Relaxed structures from a DFT study of gaseous BMeI2; name: diiodo(methyl)borane

They can include metastable forms and fragments. An ion may have rearranged or come apart. Learned potentials proposed many of the starting structures.

The neutral form of BMeI2 (1 B, 1 C, 3 H and 2 I atoms, singlet), relaxed in ωB97X-D3(BJ):
7
pbc="F F F"
B 0.048 0.597 0.44
C -0.03 -0.616 -0.528
H -0.81 -0.493 -1.283
H 0.924 -0.844 -1.005
H -0.313 -1.488 0.076
I 1.876 1.177 1.327
I -1.696 1.667 0.974

The cation of BMeI2 (1 B, 1 C, 3 H and 2 I atoms, charge +1, doublet), relaxed in ωB97X-D3(BJ):
7
pbc="F F F"
B -0.037 0.484 0.394
C 0.032 -0.74 -0.509
H -0.942 -1.214 -0.648
H 0.364 -0.389 -1.498
H 0.764 -1.475 -0.167
I -1.575 1.893 0.793
I 1.395 1.442 1.634

The anion of BMeI2 (1 B, 1 C, 3 H and 2 I atoms, charge -1, doublet), relaxed in ωB97X-D3(BJ):
7
pbc="F F F"
B 0.123 0.854 0.099
C -0.03 -0.592 -0.546
H -0.853 -0.609 -1.269
H 0.89 -0.884 -1.065
H -0.24 -1.364 0.209
I 1.87 1.011 1.497
I -1.759 1.583 1.074
